Relaxed surfaces of Fe9BeAl17 (I4mm)

Miller indices refer to the conventional cell with roughly a = 8.9 Å, c = 8.4 Å. A slab's termination, or an adsorbate's site, needn't be the most stable one. Unless it was free, the lattice is the bulk crystal's, which may come from another functional.

A (001) slab (102 Al, 6 Be and 54 Fe atoms), relaxed in r2SCAN with the first 54 atoms held:
162
Lattice="12.609 0 0 0 12.653 0 0 0 25.1888" pbc="T T F"
Al 2.114 0 11.284
Al 10.495 0 11.284
Al 0 2.123 11.284
Al 4.199 2.113 11.291
Al 8.41 2.113 11.291
Al 2.105 4.214 11.291
Al 6.304 4.204 11.284
Al 10.504 4.214 11.291
Al 4.19 6.327 11.284
Al 8.419 6.327 11.284
Al 2.105 8.44 11.291
Al 6.304 8.449 11.284
Al 10.504 8.44 11.291
Al 0 10.53 11.284
Al 4.199 10.54 11.291
Al 8.41 10.54 11.291
Be 6.304 0 11.396
Be 0 6.327 11.396
Fe 0 0 12.512
Fe 6.304 6.327 12.512
Fe 4.212 0 12.564
Fe 8.397 0 12.564
Fe 2.097 2.104 12.585
Fe 6.304 2.101 12.565
Fe 10.512 2.104 12.585
Fe 0 4.226 12.565
Fe 4.208 4.222 12.585
Fe 8.401 4.222 12.585
Fe 2.093 6.327 12.564
Fe 10.516 6.327 12.564
Fe 0 8.427 12.565
Fe 4.208 8.431 12.585
Fe 8.401 8.431 12.585
Fe 2.097 10.549 12.585
Fe 10.512 10.549 12.585
Fe 6.304 10.552 12.565
Al 6.304 0 13.83
Al 0 6.327 13.83
Al 2.024 0 13.905
Al 10.585 0 13.905
Al 0 2.031 13.905
Al 4.204 2.108 13.862
Al 8.404 2.108 13.862
Al 2.1 4.219 13.862
Al 10.509 4.219 13.862
Al 6.304 4.296 13.905
Al 4.28 6.327 13.905
Al 8.329 6.327 13.905
Al 2.1 8.434 13.862
Al 6.304 8.357 13.905
Al 10.509 8.434 13.862
Al 4.204 10.545 13.862
Al 8.404 10.545 13.862
Al 0 10.622 13.905
Al 4.158 0 7.067
Al 8.451 0 7.067
Al 2.08 2.087 7.072
Al 10.529 2.087 7.072
Al 6.304 2.154 7.068
Al 0 4.172 7.068
Al 4.225 4.24 7.072
Al 8.384 4.24 7.072
Al 2.146 6.327 7.067
Al 10.463 6.327 7.067
Al 4.225 8.413 7.072
Al 8.384 8.413 7.072
Al 0 8.481 7.068
Al 6.304 10.499 7.068
Al 2.08 10.566 7.072
Al 10.529 10.566 7.072
Be 0 0 7.34
Be 6.304 6.327 7.34
Fe 6.304 0 8.205
Fe 0 6.327 8.205
Fe 2.088 0 8.351
Fe 10.52 0 8.351
Fe 0 2.095 8.351
Fe 4.203 2.109 8.351
Fe 8.406 2.109 8.351
Fe 2.101 4.218 8.351
Fe 6.304 4.231 8.351
Fe 10.508 4.218 8.351
Fe 4.216 6.327 8.351
Fe 8.393 6.327 8.351
Fe 2.101 8.436 8.351
Fe 6.304 8.422 8.351
Fe 10.508 8.436 8.351
Fe 4.203 10.544 8.351
Fe 8.406 10.544 8.351
Fe 0 10.558 8.351
Al 0 0 9.672
Al 4.287 0 9.69
Al 8.322 0 9.69
Al 6.304 2.025 9.69
Al 2.101 2.108 9.654
Al 10.508 2.108 9.654
Al 4.203 4.218 9.654
Al 8.406 4.218 9.654
Al 0 4.302 9.69
Al 2.017 6.327 9.69
Al 6.304 6.327 9.672
Al 10.592 6.327 9.69
Al 0 8.351 9.69
Al 4.203 8.435 9.654
Al 8.406 8.435 9.654
Al 2.101 10.545 9.654
Al 10.508 10.545 9.654
Al 6.304 10.628 9.69
Al 4.205 0 15.491
Al 8.404 0 15.491
Al 2.105 2.113 15.499
Al 6.304 2.108 15.491
Al 10.504 2.113 15.499
Al 0 4.219 15.491
Al 4.199 4.214 15.499
Al 8.41 4.214 15.499
Al 2.1 6.327 15.491
Al 10.509 6.327 15.491
Al 0 8.434 15.491
Al 4.199 8.439 15.499
Al 8.41 8.439 15.499
Al 2.105 10.54 15.499
Al 6.304 10.545 15.491
Al 10.504 10.54 15.499
Be 0 0 15.567
Be 6.304 6.327 15.567
Fe 2.087 0 16.787
Fe 10.522 0 16.787
Fe 0 2.096 16.79
Fe 4.201 2.11 16.834
Fe 8.408 2.11 16.834
Fe 2.103 4.216 16.834
Fe 6.304 4.231 16.79
Fe 10.506 4.216 16.834
Fe 4.217 6.327 16.787
Fe 8.392 6.327 16.787
Fe 2.103 8.437 16.834
Fe 6.304 8.422 16.79
Fe 10.506 8.437 16.834
Fe 4.201 10.543 16.834
Fe 8.408 10.543 16.834
Fe 0 10.557 16.79
Fe 6.304 0 16.852
Fe 0 6.327 16.852
Al 0 0 18.002
Al 6.304 6.327 18.002
Al 4.185 0 18.094
Al 8.424 0 18.094
Al 2.09 2.097 18.088
Al 6.304 2.126 18.095
Al 10.519 2.097 18.088
Al 0 4.201 18.095
Al 4.214 4.229 18.088
Al 8.395 4.229 18.088
Al 2.12 6.327 18.094
Al 10.489 6.327 18.094
Al 4.214 8.424 18.088
Al 8.395 8.424 18.088
Al 0 8.452 18.095
Al 6.304 10.527 18.095
Al 2.09 10.556 18.088
Al 10.519 10.556 18.088
